Relaxed structures from a DFT study of the etch step (*N)2(*NH)Si(NH2) + HF(g) → (*N)2SiF(NH2)···*NH2 (HF adding across the Si-N back bond (to *NH), with a neighbouring group of the surface as the proton's relay) on amorphous Si3N4 with 4.3 NH2 and 4.3 NH per nm²

They can include metastable forms, forms that only their symmetry keeps from distorting, and reference structures, such as a clean host or a free molecule. Many lattices were held, and may come from another functional. Learned potentials proposed many of the starting structures, and made any amorphous part.

A slab (1 F, 29 H, 46 N and 31 Si atoms), relaxed in r2SCAN+rVV10 with the first 39 atoms held:
107
Lattice="10.7284 0 0 0.5929 10.8538 0 0 0 22.5" pbc="T T F"
H 2.188 4.547 6
H 5.754 2.33 6.18
H 10.494 4.261 6.169
H 3.997 7.335 6.398
H 6.981 8.052 6.418
H 3.483 2.948 6.589
H 6.258 10.457 6.727
H 5.228 4.859 6.786
Si 1.007 4.577 6.898
H 1.956 8.568 7.009
H 10.335 1.802 7.179
N 3.734 6.919 7.282
Si 5.192 1.868 7.478
N 3.711 2.662 7.536
N 8.811 6.255 7.483
H 2.967 10.382 7.474
N 5.474 0.144 7.553
H 8.732 0.884 7.606
H 11.187 8.916 7.608
N 0.959 6.191 7.706
Si 7.428 7.49 7.714
N 8.138 0.096 7.828
Si 4.791 5.75 7.882
Si 2.231 7.385 7.867
N 10.335 8.554 8.019
N 1.193 3.546 8.275
Si 10.277 6.88 8.401
N 3.258 10.443 8.433
Si 10.619 2.415 8.501
N 6.178 6.616 8.522
Si 6.697 0.455 8.707
N 6.376 2.136 8.839
Si 2.889 3.427 8.774
Si 9.291 9.658 8.783
Si 8.696 4.95 8.914
N 7.897 8.588 8.904
N 9.094 3.269 8.985
N 3.942 4.813 9.137
N 2.371 7.853 9.543
Si 2.265 0.797 9.61
N 0.545 1.137 9.551
Si 3.479 9.261 9.636
Si 7.493 3.037 9.835
N 9.806 5.952 9.789
N 7.27 4.743 9.883
N 3.079 2.261 9.994
N 4.977 8.647 10.021
Si 6.638 8.919 10.036
Si 6.423 6.205 10.221
N 7.1 10.535 10.338
N 9.644 10.545 10.306
Si 3.917 5.094 10.821
N 3.413 10.565 10.809
Si 10.539 0.256 10.882
Si 1.959 7.064 11.111
N 7.016 7.603 11.097
N 5.003 6.282 11.236
N 2.293 5.334 11.287
N 7.794 2.488 11.472
Si 9.998 5.758 11.463
Si 8.422 10.349 11.499
Si 3.661 2.452 11.613
N 4.649 3.791 11.59
Si 4.722 7.938 11.629
N 0.962 9.667 11.591
N 11.096 7.053 11.755
N 10.486 4.121 11.885
N 3.039 7.987 12.15
N 4.734 1.263 12.231
Si 9.446 2.732 12.236
N 10.519 1.349 12.251
N 8.94 8.882 12.346
Si 4.372 10.701 12.256
Si 1.433 4.26 12.406
Si 10.616 8.578 12.411
H 5.094 4.033 12.47
N 8.683 6.038 12.494
Si 6.434 1.79 12.558
N 2.236 2.717 12.577
Si 7.889 7.529 12.561
N 5.276 9.28 12.614
Si 2.131 9.354 12.829
N 7.393 0.411 12.888
Si 1.311 1.401 13.23
H 8.535 5.475 13.343
N 2.938 10.815 13.318
H 5.442 9.065 13.592
H 7.832 10.674 13.695
N 6.183 2.826 13.881
N 0.839 8.822 13.865
N 9.076 2.849 14.001
N 1.367 4.877 14.021
N 7.032 7.519 14.051
H 6.729 3.629 14.209
H 0.674 5.597 14.189
H 8.439 2.091 14.254
H 5.314 2.724 14.383
H 8.623 3.771 14.386
H 2.253 5.196 14.399
H 9.976 2.629 14.496
H 7.151 6.63 14.548
H 0.93 8.144 14.609
H 7.205 8.282 14.691
N 0.834 1.842 14.836
F 7.846 4.87 14.795
H 1.36 2.616 15.226
H 0.77 1.079 15.499

A slab (1 F, 29 H, 46 N and 31 Si atoms), relaxed in r2SCAN+rVV10 with the first 39 atoms held:
107
Lattice="10.7284 0 0 0.5929 10.8538 0 0 0 22.5" pbc="T T F"
H 2.188 4.547 6
H 5.754 2.33 6.18
H 10.494 4.261 6.169
H 3.997 7.335 6.398
H 6.981 8.052 6.418
H 3.483 2.948 6.589
H 6.258 10.457 6.727
H 5.228 4.859 6.786
Si 1.007 4.577 6.898
H 1.956 8.568 7.009
H 10.335 1.802 7.179
N 3.734 6.919 7.282
Si 5.192 1.868 7.478
N 3.711 2.662 7.536
N 8.811 6.255 7.483
H 2.967 10.382 7.474
N 5.474 0.144 7.553
H 8.732 0.884 7.606
H 11.187 8.916 7.608
N 0.959 6.191 7.706
Si 7.428 7.49 7.714
N 8.138 0.096 7.828
Si 4.791 5.75 7.882
Si 2.231 7.385 7.867
N 10.335 8.554 8.019
N 1.193 3.546 8.275
Si 10.277 6.88 8.401
N 3.258 10.443 8.433
Si 10.619 2.415 8.501
N 6.178 6.616 8.522
Si 6.697 0.455 8.707
N 6.376 2.136 8.839
Si 2.889 3.427 8.774
Si 9.291 9.658 8.783
Si 8.696 4.95 8.914
N 7.897 8.588 8.904
N 9.094 3.269 8.985
N 3.942 4.813 9.137
N 2.371 7.853 9.543
N 0.545 1.138 9.549
Si 2.263 0.797 9.606
Si 3.475 9.261 9.638
Si 7.499 3.031 9.84
N 9.796 5.959 9.788
N 7.271 4.738 9.889
N 3.082 2.257 9.985
N 4.977 8.654 10.028
Si 6.637 8.902 10.038
Si 6.425 6.199 10.223
N 9.655 10.56 10.303
N 7.098 10.523 10.36
Si 3.913 5.097 10.822
N 3.405 10.566 10.809
Si 10.554 0.272 10.897
Si 1.957 7.066 11.116
N 7.028 7.595 11.098
N 5.003 6.285 11.232
N 2.295 5.34 11.304
N 7.772 2.461 11.474
Si 9.996 5.751 11.466
Si 8.434 10.328 11.457
Si 3.639 2.455 11.605
N 4.643 3.787 11.586
Si 4.72 7.94 11.635
N 0.958 9.667 11.592
N 11.088 7.061 11.738
N 10.486 4.114 11.843
N 4.729 1.261 12.206
N 3.04 7.993 12.153
N 10.517 1.341 12.266
Si 9.445 2.745 12.332
Si 4.357 10.702 12.258
Si 1.412 4.251 12.402
Si 10.615 8.575 12.411
N 8.928 8.907 12.362
Si 6.372 1.911 12.529
H 5.038 4.043 12.49
N 8.707 6.05 12.523
N 2.221 2.709 12.561
Si 7.884 7.522 12.578
N 5.286 9.289 12.623
Si 2.123 9.353 12.837
N 7.317 0.415 12.943
Si 1.307 1.399 13.269
H 8.467 5.442 13.333
N 2.938 10.806 13.326
H 8.103 0.812 13.5
H 7.426 10.596 13.541
H 5.372 9.042 13.606
N 6.086 2.88 13.869
N 0.832 8.809 13.863
N 8.974 2.699 13.962
N 1.301 4.839 14.022
N 6.996 7.514 14.043
H 6.661 3.659 14.244
H 0.533 5.465 14.229
H 5.2 2.769 14.339
H 8.503 3.511 14.389
H 2.147 5.178 14.463
H 7.075 6.582 14.49
H 9.719 2.352 14.566
H 0.923 8.13 14.606
F 7.605 4.915 14.687
H 7.215 8.224 14.729
N 0.904 1.779 14.888
H 1.06 2.744 15.162
H 1.202 1.128 15.598

A slab (1 F, 29 H, 46 N and 31 Si atoms), relaxed in r2SCAN+rVV10 with the first 39 atoms held:
107
Lattice="10.7284 0 0 0.5929 10.8538 0 0 0 22.5" pbc="T T F"
H 2.188 4.547 6
H 5.754 2.33 6.18
H 10.494 4.261 6.169
H 3.997 7.335 6.398
H 6.981 8.052 6.418
H 3.483 2.948 6.589
H 6.258 10.457 6.727
H 5.228 4.859 6.786
Si 1.007 4.577 6.898
H 1.956 8.568 7.009
H 10.335 1.802 7.179
N 3.734 6.919 7.282
Si 5.192 1.868 7.478
N 3.711 2.662 7.536
N 8.811 6.255 7.483
H 2.967 10.382 7.474
N 5.474 0.144 7.553
H 8.732 0.884 7.606
H 11.187 8.916 7.608
N 0.959 6.191 7.706
Si 7.428 7.49 7.714
N 8.138 0.096 7.828
Si 4.791 5.75 7.882
Si 2.231 7.385 7.867
N 10.335 8.554 8.019
N 1.193 3.546 8.275
Si 10.277 6.88 8.401
N 3.258 10.443 8.433
Si 10.619 2.415 8.501
N 6.178 6.616 8.522
Si 6.697 0.455 8.707
N 6.376 2.136 8.839
Si 2.889 3.427 8.774
Si 9.291 9.658 8.783
Si 8.696 4.95 8.914
N 7.897 8.588 8.904
N 9.094 3.269 8.985
N 3.942 4.813 9.137
N 2.371 7.853 9.543
Si 2.278 0.804 9.612
N 0.559 1.152 9.556
Si 3.474 9.261 9.631
Si 7.494 3.032 9.846
N 9.801 5.957 9.786
N 7.279 4.743 9.908
N 3.097 2.269 9.998
N 4.978 8.654 10
Si 6.633 8.905 10.042
Si 6.412 6.199 10.225
N 9.666 10.578 10.289
N 7.108 10.523 10.355
Si 3.914 5.085 10.821
N 3.406 10.56 10.807
Si 10.561 0.286 10.894
Si 1.968 7.057 11.105
N 7.005 7.595 11.124
N 4.973 6.302 11.189
N 2.292 5.328 11.29
Si 8.451 10.331 11.439
N 7.761 2.46 11.488
Si 10.01 5.758 11.463
Si 3.659 2.469 11.627
N 4.663 3.805 11.634
Si 4.71 7.944 11.613
N 0.97 9.683 11.585
N 11.102 7.062 11.728
N 10.483 4.113 11.834
N 3.035 7.992 12.143
N 4.728 1.243 12.185
N 10.503 1.35 12.275
Si 9.433 2.754 12.322
N 8.968 8.908 12.317
Si 4.353 10.694 12.257
Si 1.413 4.248 12.392
Si 10.642 8.58 12.388
Si 6.36 1.87 12.543
H 5.101 4.182 12.483
N 2.222 2.709 12.563
N 8.779 6.101 12.579
Si 7.916 7.558 12.571
N 5.266 9.287 12.591
Si 2.134 9.358 12.83
N 7.325 0.38 12.935
H 8.15 5.391 12.98
Si 1.302 1.406 13.267
N 2.932 10.817 13.324
H 8.112 0.765 13.493
H 5.657 9.059 13.508
H 7.45 10.542 13.527
F 6.465 5.199 13.596
N 0.838 8.809 13.854
N 6.114 2.695 13.997
N 8.956 2.745 13.955
H 6.342 3.716 14.019
N 1.323 4.852 14.011
N 7.078 7.783 14.066
H 0.595 5.534 14.187
H 5.168 2.573 14.339
H 8.292 3.396 14.346
H 6.637 6.88 14.294
H 2.195 5.18 14.413
H 9.709 2.512 14.602
H 0.942 8.107 14.573
H 7.711 8.03 14.819
N 0.881 1.818 14.878
H 1.15 2.756 15.159
H 1.089 1.135 15.592

A slab (1 F, 29 H, 46 N and 31 Si atoms), relaxed in r2SCAN+rVV10 with the first 39 atoms held:
107
Lattice="10.7284 0 0 0.5929 10.8538 0 0 0 22.5" pbc="T T F"
H 2.188 4.547 6
H 5.754 2.33 6.18
H 10.494 4.261 6.169
H 3.997 7.335 6.398
H 6.981 8.052 6.418
H 3.483 2.948 6.589
H 6.258 10.457 6.727
H 5.228 4.859 6.786
Si 1.007 4.577 6.898
H 1.956 8.568 7.009
H 10.335 1.802 7.179
N 3.734 6.919 7.282
Si 5.192 1.868 7.478
N 3.711 2.662 7.536
N 8.811 6.255 7.483
H 2.967 10.382 7.474
N 5.474 0.144 7.553
H 8.732 0.884 7.606
H 11.187 8.916 7.608
N 0.959 6.191 7.706
Si 7.428 7.49 7.714
N 8.138 0.096 7.828
Si 4.791 5.75 7.882
Si 2.231 7.385 7.867
N 10.335 8.554 8.019
N 1.193 3.546 8.275
Si 10.277 6.88 8.401
N 3.258 10.443 8.433
Si 10.619 2.415 8.501
N 6.178 6.616 8.522
Si 6.697 0.455 8.707
N 6.376 2.136 8.839
Si 2.889 3.427 8.774
Si 9.291 9.658 8.783
Si 8.696 4.95 8.914
N 7.897 8.588 8.904
N 9.094 3.269 8.985
N 3.942 4.813 9.137
N 2.371 7.853 9.543
Si 2.208 0.773 9.625
N 0.487 1.081 9.585
Si 3.511 9.247 9.623
Si 7.539 2.997 9.778
N 9.82 5.942 9.775
N 7.284 4.707 9.919
N 3.063 2.228 10.005
N 5.033 8.662 10.061
Si 6.729 8.959 10.145
Si 6.476 6.21 10.215
N 7.02 10.667 10.306
N 9.582 10.43 10.412
Si 3.978 5.039 10.841
N 3.296 10.502 10.829
Si 10.518 0.125 10.968
Si 1.946 7.007 11.108
N 7.161 7.58 11.125
N 8.114 2.148 11.175
Si 7.723 0.428 11.251
N 2.348 5.288 11.291
N 5.066 6.252 11.254
Si 10.025 5.64 11.425
Si 3.656 2.374 11.643
N 4.667 3.699 11.605
Si 4.677 7.897 11.621
N 10.587 4.017 11.739
N 11.092 6.93 11.813
N 0.843 9.533 11.779
Si 9.526 2.669 12.174
N 3.018 7.919 12.15
N 10.534 1.247 12.315
Si 4.195 10.568 12.303
N 4.549 1.107 12.369
H 5.277 3.876 12.39
Si 1.468 4.183 12.372
N 8.66 5.775 12.431
N 2.229 2.633 12.596
N 5.217 9.207 12.619
Si 7.849 7.24 12.657
Si 10.62 8.361 12.657
N 7.288 0.268 12.938
Si 2.09 9.225 12.933
H 8.576 5.006 13.103
N 8.99 8.437 13.07
Si 1.287 1.34 13.311
H 8.598 9.358 13.279
N 2.845 10.699 13.401
H 8.066 0.578 13.528
Si 5.825 1.008 13.496
H 5.456 9.009 13.584
N 8.865 3.139 13.692
F 6.093 2.557 13.89
H 6.02 6.414 13.902
H 7.943 2.849 13.977
N 1.361 4.794 13.999
N 6.725 7.139 13.976
N 0.952 8.578 14.03
H 0.88 5.683 14.079
H 9.522 3.126 14.464
H 2.263 4.884 14.455
H 1.12 7.897 14.754
N 5.414 0.239 14.948
N 0.877 1.823 14.891
H 7.181 7.049 14.878
H 1.078 2.767 15.189
H 6.444 10.228 15.224
H 4.53 0.39 15.409
H 0.71 1.168 15.636

A slab (1 F, 29 H, 46 N and 31 Si atoms), relaxed in r2SCAN+rVV10 with the first 39 atoms held:
107
Lattice="10.7284 0 0 0.5929 10.8538 0 0 0 22.5" pbc="T T F"
H 2.188 4.547 6
H 5.754 2.33 6.18
H 10.494 4.261 6.169
H 3.997 7.335 6.398
H 6.981 8.052 6.418
H 3.483 2.948 6.589
H 6.258 10.457 6.727
H 5.228 4.859 6.786
Si 1.007 4.577 6.898
H 1.956 8.568 7.009
H 10.335 1.802 7.179
N 3.734 6.919 7.282
Si 5.192 1.868 7.478
N 3.711 2.662 7.536
N 8.811 6.255 7.483
H 2.967 10.382 7.474
N 5.474 0.144 7.553
H 8.732 0.884 7.606
H 11.187 8.916 7.608
N 0.959 6.191 7.706
Si 7.428 7.49 7.714
N 8.138 0.096 7.828
Si 4.791 5.75 7.882
Si 2.231 7.385 7.867
N 10.335 8.554 8.019
N 1.193 3.546 8.275
Si 10.277 6.88 8.401
N 3.258 10.443 8.433
Si 10.619 2.415 8.501
N 6.178 6.616 8.522
Si 6.697 0.455 8.707
N 6.376 2.136 8.839
Si 2.889 3.427 8.774
Si 9.291 9.658 8.783
Si 8.696 4.95 8.914
N 7.897 8.588 8.904
N 9.094 3.269 8.985
N 3.942 4.813 9.137
N 2.371 7.853 9.543
Si 2.261 0.792 9.617
N 0.539 1.134 9.557
Si 3.488 9.259 9.63
Si 7.497 3.033 9.839
N 9.795 5.972 9.782
N 7.274 4.744 9.888
N 3.071 2.262 10.001
N 4.981 8.62 9.993
Si 6.637 8.92 10.039
Si 6.426 6.203 10.217
N 9.641 10.513 10.311
N 7.1 10.533 10.351
Si 3.93 5.086 10.827
N 3.429 10.558 10.81
Si 10.52 0.258 10.886
Si 1.973 7.057 11.101
N 7.025 7.598 11.112
N 5.017 6.277 11.248
N 2.307 5.331 11.288
Si 10.03 5.749 11.435
N 7.792 2.482 11.461
Si 8.423 10.313 11.515
Si 3.657 2.443 11.623
N 4.638 3.784 11.606
Si 4.717 7.939 11.616
N 0.974 9.677 11.6
N 10.519 4.115 11.78
N 0.391 7.038 11.76
N 3.043 7.984 12.135
N 4.744 1.266 12.238
N 10.476 1.355 12.255
Si 9.435 2.78 12.264
N 8.985 8.845 12.35
Si 4.386 10.701 12.264
Si 1.43 4.237 12.366
Si 10.654 8.567 12.415
Si 6.46 1.757 12.539
H 5.115 3.99 12.482
N 8.72 6.016 12.501
Si 7.932 7.513 12.549
N 2.216 2.693 12.587
N 5.241 9.27 12.6
Si 2.154 9.354 12.828
N 7.315 0.319 12.887
Si 1.267 1.371 13.207
H 8.548 5.308 13.206
N 2.94 10.825 13.315
H 5.873 9.161 13.386
H 7.791 0.168 13.77
N 6.239 2.876 13.82
N 9.085 3.233 13.904
N 0.875 8.802 13.862
N 1.301 4.821 14.006
N 7.089 7.677 14.045
H 0.931 5.764 14.081
H 7.066 3.349 14.168
H 9.848 3.782 14.294
H 6.533 6.911 14.4
H 8.861 2.475 14.546
H 2.173 4.786 14.524
H 5.594 2.614 14.552
H 0.963 8.163 14.638
H 7.611 8.109 14.795
N 0.773 1.589 14.884
H 0.676 2.567 15.149
H 10.121 0.948 15.175
F 9.176 0.67 15.38
H 1.467 1.167 15.494

A slab (1 F, 29 H, 46 N and 31 Si atoms), relaxed in r2SCAN+rVV10 with the first 39 atoms held:
107
Lattice="10.7284 0 0 0.5929 10.8538 0 0 0 22.5" pbc="T T F"
H 2.188 4.547 6
H 5.754 2.33 6.18
H 10.494 4.261 6.169
H 3.997 7.335 6.398
H 6.981 8.052 6.418
H 3.483 2.948 6.589
H 6.258 10.457 6.727
H 5.228 4.859 6.786
Si 1.007 4.577 6.898
H 1.956 8.568 7.009
H 10.335 1.802 7.179
N 3.734 6.919 7.282
Si 5.192 1.868 7.478
N 3.711 2.662 7.536
N 8.811 6.255 7.483
H 2.967 10.382 7.474
N 5.474 0.144 7.553
H 8.732 0.884 7.606
H 11.187 8.916 7.608
N 0.959 6.191 7.706
Si 7.428 7.49 7.714
N 8.138 0.096 7.828
Si 4.791 5.75 7.882
Si 2.231 7.385 7.867
N 10.335 8.554 8.019
N 1.193 3.546 8.275
Si 10.277 6.88 8.401
N 3.258 10.443 8.433
Si 10.619 2.415 8.501
N 6.178 6.616 8.522
Si 6.697 0.455 8.707
N 6.376 2.136 8.839
Si 2.889 3.427 8.774
Si 9.291 9.658 8.783
Si 8.696 4.95 8.914
N 7.897 8.588 8.904
N 9.094 3.269 8.985
N 3.942 4.813 9.137
N 2.371 7.853 9.543
Si 2.262 0.793 9.619
N 0.541 1.141 9.565
Si 3.492 9.258 9.627
Si 7.489 3.035 9.837
N 9.793 5.966 9.786
N 7.271 4.744 9.883
N 3.073 2.267 10.001
N 4.984 8.617 10.001
Si 6.642 8.913 10.045
Si 6.427 6.202 10.216
N 7.103 10.53 10.348
N 9.644 10.52 10.308
Si 3.929 5.093 10.826
N 3.428 10.553 10.805
Si 10.521 0.265 10.894
Si 1.971 7.066 11.099
N 7.054 7.581 11.101
N 2.306 5.342 11.279
N 5.018 6.282 11.25
Si 10.042 5.744 11.438
N 7.771 2.492 11.468
Si 8.426 10.316 11.511
Si 3.647 2.452 11.623
N 4.642 3.793 11.626
Si 4.702 7.941 11.624
N 0.976 9.685 11.602
N 0.389 7.048 11.748
N 10.531 4.106 11.798
N 3.035 7.988 12.146
N 4.737 1.265 12.198
Si 9.429 2.772 12.233
N 10.462 1.357 12.269
Si 4.378 10.703 12.257
Si 1.455 4.263 12.394
Si 10.654 8.572 12.41
N 8.987 8.858 12.351
Si 6.438 1.737 12.55
H 5.065 4.07 12.507
N 8.709 5.998 12.502
Si 7.943 7.517 12.544
N 2.219 2.698 12.589
N 5.252 9.274 12.591
Si 2.148 9.371 12.841
N 7.311 0.318 12.878
Si 1.258 1.399 13.237
N 2.943 10.84 13.311
H 8.933 5.619 13.416
H 5.829 9.154 13.415
H 7.726 0.146 13.787
N 8.982 3.097 13.919
N 1.418 5.015 13.95
N 0.866 8.806 13.864
N 6.171 2.737 13.952
H 8.193 3.738 13.97
H 1.816 5.941 14.03
N 7.131 7.663 14.054
H 5.217 2.623 14.278
H 9.781 3.498 14.411
H 6.634 6.883 14.46
H 0.946 8.145 14.624
H 8.713 1.957 14.749
H 6.778 2.533 14.738
H 1.65 4.441 14.747
N 0.735 1.838 14.814
H 7.562 8.235 14.767
H 10.654 1.331 15.165
F 8.524 1.167 15.399
H 1.466 1.788 15.516

A slab (1 F, 29 H, 46 N and 31 Si atoms), relaxed in r2SCAN+rVV10 with the first 39 atoms held:
107
Lattice="10.7284 0 0 0.5929 10.8538 0 0 0 22.5" pbc="T T F"
H 2.188 4.547 6
H 5.754 2.33 6.18
H 10.494 4.261 6.169
H 3.997 7.335 6.398
H 6.981 8.052 6.418
H 3.483 2.948 6.589
H 6.258 10.457 6.727
H 5.228 4.859 6.786
Si 1.007 4.577 6.898
H 1.956 8.568 7.009
H 10.335 1.802 7.179
N 3.734 6.919 7.282
Si 5.192 1.868 7.478
N 3.711 2.662 7.536
N 8.811 6.255 7.483
H 2.967 10.382 7.474
N 5.474 0.144 7.553
H 8.732 0.884 7.606
H 11.187 8.916 7.608
N 0.959 6.191 7.706
Si 7.428 7.49 7.714
N 8.138 0.096 7.828
Si 4.791 5.75 7.882
Si 2.231 7.385 7.867
N 10.335 8.554 8.019
N 1.193 3.546 8.275
Si 10.277 6.88 8.401
N 3.258 10.443 8.433
Si 10.619 2.415 8.501
N 6.178 6.616 8.522
Si 6.697 0.455 8.707
N 6.376 2.136 8.839
Si 2.889 3.427 8.774
Si 9.291 9.658 8.783
Si 8.696 4.95 8.914
N 7.897 8.588 8.904
N 9.094 3.269 8.985
N 3.942 4.813 9.137
N 2.371 7.853 9.543
Si 2.265 0.797 9.61
N 0.544 1.136 9.55
Si 3.48 9.26 9.634
Si 7.494 3.037 9.835
N 9.806 5.953 9.789
N 7.27 4.743 9.884
N 3.075 2.263 9.998
N 4.978 8.646 10.018
Si 6.639 8.919 10.035
Si 6.424 6.205 10.219
N 7.099 10.535 10.338
N 9.643 10.542 10.307
Si 3.917 5.094 10.822
N 3.415 10.564 10.808
Si 10.538 0.255 10.881
Si 1.96 7.064 11.113
N 7.019 7.602 11.095
N 5.004 6.283 11.232
N 2.294 5.335 11.294
N 7.798 2.487 11.471
Si 10 5.758 11.462
Si 8.421 10.35 11.5
Si 3.661 2.454 11.616
N 4.65 3.791 11.589
Si 4.721 7.938 11.627
N 0.962 9.667 11.589
N 11.098 7.053 11.758
N 10.488 4.121 11.878
N 4.736 1.265 12.232
N 10.519 1.349 12.249
Si 9.448 2.734 12.234
N 3.04 7.988 12.15
N 8.94 8.882 12.349
Si 4.375 10.701 12.254
Si 1.432 4.26 12.412
Si 10.617 8.579 12.412
H 5.097 4.033 12.47
N 8.686 6.037 12.495
Si 6.436 1.793 12.558
N 2.239 2.719 12.587
Si 7.89 7.527 12.559
N 5.279 9.28 12.608
Si 2.133 9.356 12.827
N 7.393 0.413 12.89
Si 1.309 1.4 13.23
H 8.533 5.473 13.342
N 2.94 10.817 13.312
H 5.459 9.062 13.582
H 7.823 10.672 13.692
N 6.188 2.837 13.876
N 0.84 8.826 13.864
N 9.082 2.856 14
N 1.338 4.863 14.029
N 7.024 7.519 14.047
H 6.738 3.638 14.202
H 0.658 5.595 14.195
H 8.449 2.096 14.258
H 5.327 2.731 14.391
H 8.627 3.776 14.385
H 9.985 2.638 14.493
H 2.215 5.132 14.461
H 7.125 6.621 14.531
H 0.933 8.145 14.606
H 7.231 8.263 14.699
N 0.818 1.824 14.838
F 7.843 4.871 14.794
H 1.37 2.562 15.26
H 0.724 1.042 15.475

A slab (1 F, 29 H, 46 N and 31 Si atoms), relaxed in r2SCAN+rVV10 with the first 39 atoms held:
107
Lattice="10.7284 0 0 0.5929 10.8538 0 0 0 22.5" pbc="T T F"
H 2.188 4.547 6
H 5.754 2.33 6.18
H 10.494 4.261 6.169
H 3.997 7.335 6.398
H 6.981 8.052 6.418
H 3.483 2.948 6.589
H 6.258 10.457 6.727
H 5.228 4.859 6.786
Si 1.007 4.577 6.898
H 1.956 8.568 7.009
H 10.335 1.802 7.179
N 3.734 6.919 7.282
Si 5.192 1.868 7.478
N 3.711 2.662 7.536
N 8.811 6.255 7.483
H 2.967 10.382 7.474
N 5.474 0.144 7.553
H 8.732 0.884 7.606
H 11.187 8.916 7.608
N 0.959 6.191 7.706
Si 7.428 7.49 7.714
N 8.138 0.096 7.828
Si 4.791 5.75 7.882
Si 2.231 7.385 7.867
N 10.335 8.554 8.019
N 1.193 3.546 8.275
Si 10.277 6.88 8.401
N 3.258 10.443 8.433
Si 10.619 2.415 8.501
N 6.178 6.616 8.522
Si 6.697 0.455 8.707
N 6.376 2.136 8.839
Si 2.889 3.427 8.774
Si 9.291 9.658 8.783
Si 8.696 4.95 8.914
N 7.897 8.588 8.904
N 9.094 3.269 8.985
N 3.942 4.813 9.137
N 2.371 7.853 9.543
Si 2.207 0.771 9.627
N 0.482 1.076 9.593
Si 3.515 9.246 9.623
Si 7.544 2.992 9.781
N 9.828 5.938 9.769
N 7.298 4.71 9.948
N 3.053 2.229 10.006
N 5.034 8.658 10.062
Si 6.729 8.96 10.147
Si 6.468 6.215 10.208
N 7.023 10.669 10.304
N 9.579 10.418 10.417
Si 3.979 5.035 10.849
N 3.304 10.5 10.825
Si 10.516 0.1 10.964
Si 1.946 7.007 11.106
N 7.164 7.573 11.118
N 8.139 2.148 11.175
Si 7.723 0.426 11.26
N 2.344 5.291 11.285
N 5.069 6.25 11.253
Si 10.05 5.619 11.413
Si 3.65 2.368 11.645
N 4.652 3.697 11.616
Si 4.683 7.894 11.629
N 10.611 3.99 11.67
N 11.088 6.92 11.823
N 0.852 9.512 11.771
N 3.022 7.914 12.147
Si 9.574 2.654 12.161
N 10.524 1.208 12.333
Si 4.221 10.566 12.293
N 4.561 1.111 12.357
H 5.24 3.818 12.438
Si 1.487 4.185 12.375
H 8.075 4.96 12.487
N 8.699 5.759 12.464
N 2.215 2.609 12.607
N 5.231 9.205 12.619
Si 7.85 7.233 12.651
Si 10.627 8.354 12.666
N 7.277 0.271 12.936
Si 2.106 9.218 12.931
N 8.996 8.41 13.081
Si 1.292 1.301 13.286
H 8.594 9.318 13.324
N 2.867 10.687 13.383
H 8.049 0.58 13.531
Si 5.845 1.098 13.49
H 5.498 9.033 13.582
N 9.026 3.038 13.777
H 5.961 6.397 13.824
H 9.062 4.042 13.945
N 1.517 4.894 13.942
N 6.693 7.089 13.922
H 1.2 5.851 14.012
N 0.958 8.588 14.03
N 6.194 2.661 14.053
H 7.201 2.874 14.114
H 9.682 2.629 14.445
F 5.3 0.223 14.729
H 1.137 4.337 14.698
H 1.109 7.956 14.801
N 0.807 1.745 14.892
H 5.683 2.994 14.859
H 7.078 7.045 14.857
H 0.336 0.986 15.377
H 1.597 2.015 15.47

A slab (1 F, 29 H, 46 N and 31 Si atoms), relaxed in r2SCAN+rVV10 with the first 39 atoms held:
107
Lattice="10.7284 0 0 0.5929 10.8538 0 0 0 22.5" pbc="T T F"
H 2.188 4.547 6
H 5.754 2.33 6.18
H 10.494 4.261 6.169
H 3.997 7.335 6.398
H 6.981 8.052 6.418
H 3.483 2.948 6.589
H 6.258 10.457 6.727
H 5.228 4.859 6.786
Si 1.007 4.577 6.898
H 1.956 8.568 7.009
H 10.335 1.802 7.179
N 3.734 6.919 7.282
Si 5.192 1.868 7.478
N 3.711 2.662 7.536
N 8.811 6.255 7.483
H 2.967 10.382 7.474
N 5.474 0.144 7.553
H 8.732 0.884 7.606
H 11.187 8.916 7.608
N 0.959 6.191 7.706
Si 7.428 7.49 7.714
N 8.138 0.096 7.828
Si 4.791 5.75 7.882
Si 2.231 7.385 7.867
N 10.335 8.554 8.019
N 1.193 3.546 8.275
Si 10.277 6.88 8.401
N 3.258 10.443 8.433
Si 10.619 2.415 8.501
N 6.178 6.616 8.522
Si 6.697 0.455 8.707
N 6.376 2.136 8.839
Si 2.889 3.427 8.774
Si 9.291 9.658 8.783
Si 8.696 4.95 8.914
N 7.897 8.588 8.904
N 9.094 3.269 8.985
N 3.942 4.813 9.137
N 2.371 7.853 9.543
Si 2.208 0.772 9.625
N 0.485 1.08 9.59
Si 3.514 9.245 9.624
Si 7.538 2.999 9.779
N 9.824 5.939 9.775
N 7.283 4.707 9.916
N 3.062 2.228 10.002
N 5.034 8.662 10.068
Si 6.73 8.957 10.148
Si 6.475 6.21 10.216
N 7.02 10.668 10.303
N 9.577 10.429 10.415
Si 3.97 5.049 10.839
N 3.3 10.501 10.825
Si 10.514 0.113 10.963
Si 1.943 7.018 11.107
N 7.167 7.576 11.121
N 8.115 2.154 11.185
Si 7.718 0.429 11.255
N 2.339 5.301 11.278
N 5.066 6.254 11.257
Si 10.037 5.635 11.427
Si 3.649 2.37 11.639
N 4.652 3.706 11.61
Si 4.68 7.899 11.634
N 10.606 4.015 11.745
N 11.091 6.935 11.817
N 0.845 9.528 11.776
Si 9.544 2.675 12.161
N 3.018 7.925 12.151
N 4.564 1.11 12.347
N 10.513 1.232 12.318
Si 4.21 10.57 12.293
Si 1.503 4.198 12.387
N 8.658 5.766 12.416
H 5.134 3.918 12.473
N 2.222 2.614 12.597
N 5.223 9.211 12.628
Si 7.846 7.23 12.655
Si 10.618 8.362 12.665
N 7.258 0.281 12.936
Si 2.096 9.232 12.935
H 8.567 5.019 13.105
N 8.985 8.427 13.08
Si 1.273 1.324 13.278
H 8.585 9.332 13.324
N 2.857 10.708 13.385
Si 5.826 1.083 13.497
H 8.042 0.493 13.554
H 5.479 9.035 13.593
N 8.956 3.166 13.719
H 6.718 3.305 13.785
H 5.989 6.403 13.9
N 1.611 4.903 13.951
N 6.713 7.107 13.951
N 0.949 8.599 14.031
H 1.322 5.866 14.055
N 6.153 2.59 14.22
H 8.35 2.554 14.251
H 9.734 3.43 14.319
F 5.278 0.225 14.74
H 1.309 4.333 14.731
H 1.095 7.974 14.808
N 0.785 1.831 14.86
H 5.483 2.972 14.873
H 7.09 7.154 14.888
H 10.761 1.279 15.257
H 1.551 1.824 15.525
